Relaxed structures: Cu6ZnO8

In Cu6ZnO8, one Zn atom in 4 was replaced by Mg, Al or Mn. All runs used one cell of 60 atoms, in which the atoms and the lattice relaxed.

Cu6ZnO8 (Fm-3m), relaxed in r2SCAN:
{"group": "Fm-3m", "cell": {"a": 9.002}, "sites": [["Cu", "24d", 0, 0.25, 0.25], ["O", "32f", 0.1419, 0.1419, 0.1419], ["Zn", "4a", 0, 0, 0]]}

Mg substituting for Zn in Cu6ZnO8 (Fm-3m), 1 in 4, relaxed in r2SCAN:
{"group": "Pm-3m", "cell": {"a": 8.999}, "sites": [["Cu", "12i", 0, 0.2498, 0.2498], ["Cu", "12j", 0.25, 0.25, 0.5], ["Mg", "1a", 0, 0, 0], ["O", "8g", 0.1413, 0.1413, 0.1413], ["O", "24m", 0.1419, 0.3581, 0.3581], ["Zn", "3c", 0, 0.5, 0.5]]}

Mg substituting for Zn in Cu6ZnO8 (Fm-3m), 1 in 4, relaxed in PBEsol:
{"group": "Pm-3m", "cell": {"a": 8.988}, "sites": [["Cu", "12i", 0, 0.2499, 0.2499], ["Cu", "12j", 0.25, 0.25, 0.5], ["Mg", "1a", 0, 0, 0], ["O", "8g", 0.141, 0.141, 0.141], ["O", "24m", 0.1414, 0.3586, 0.3586], ["Zn", "3c", 0, 0.5, 0.5]]}

Al substituting for Zn in Cu6ZnO8 (Fm-3m), 1 in 4, relaxed in r2SCAN:
{"group": "Pm-3m", "cell": {"a": 8.988}, "sites": [["Al", "1a", 0, 0, 0], ["Cu", "12i", 0, 0.2491, 0.2491], ["Cu", "12j", 0.25, 0.25, 0.5], ["O", "8g", 0.1356, 0.1356, 0.1356], ["O", "24m", 0.1419, 0.3575, 0.3575], ["Zn", "3c", 0, 0.5, 0.5]]}

Al substituting for Zn in Cu6ZnO8 (Fm-3m), 1 in 4, relaxed in PBEsol:
{"group": "Pm-3m", "cell": {"a": 8.977}, "sites": [["Al", "1a", 0, 0, 0], ["Cu", "12i", 0, 0.2491, 0.2491], ["Cu", "12j", 0.25, 0.25, 0.5], ["O", "8g", 0.1356, 0.1356, 0.1356], ["O", "24m", 0.1414, 0.358, 0.358], ["Zn", "3c", 0, 0.5, 0.5]]}

Mn substituting for Zn in Cu6ZnO8 (Fm-3m), 1 in 4, spin-polarized, relaxed in r2SCAN (doubtful: the cells may be in different spin or electronic states, so their differences needn't come from the stated change):
{"group": "Pm-3m", "cell": {"a": 9.013}, "sites": [["Cu", "12i", 0, 0.2506, 0.2506], ["Cu", "12j", 0.2504, 0.2504, 0.5], ["Mn", "1a", 0, 0, 0], ["O", "8g", 0.1387, 0.1387, 0.1387], ["O", "24m", 0.1423, 0.3581, 0.3581], ["Zn", "3c", 0, 0.5, 0.5]]}

Mn substituting for Zn in Cu6ZnO8 (Fm-3m), 1 in 4, spin-polarized, relaxed in PBEsol (doubtful):
{"group": "Pm-3m", "cell": {"a": 8.989}, "sites": [["Cu", "12i", 0, 0.2501, 0.2501], ["Cu", "12j", 0.2505, 0.2505, 0.5], ["Mn", "1a", 0, 0, 0], ["O", "8g", 0.1356, 0.1356, 0.1356], ["O", "24m", 0.142, 0.3582, 0.3582], ["Zn", "3c", 0, 0.5, 0.5]]}
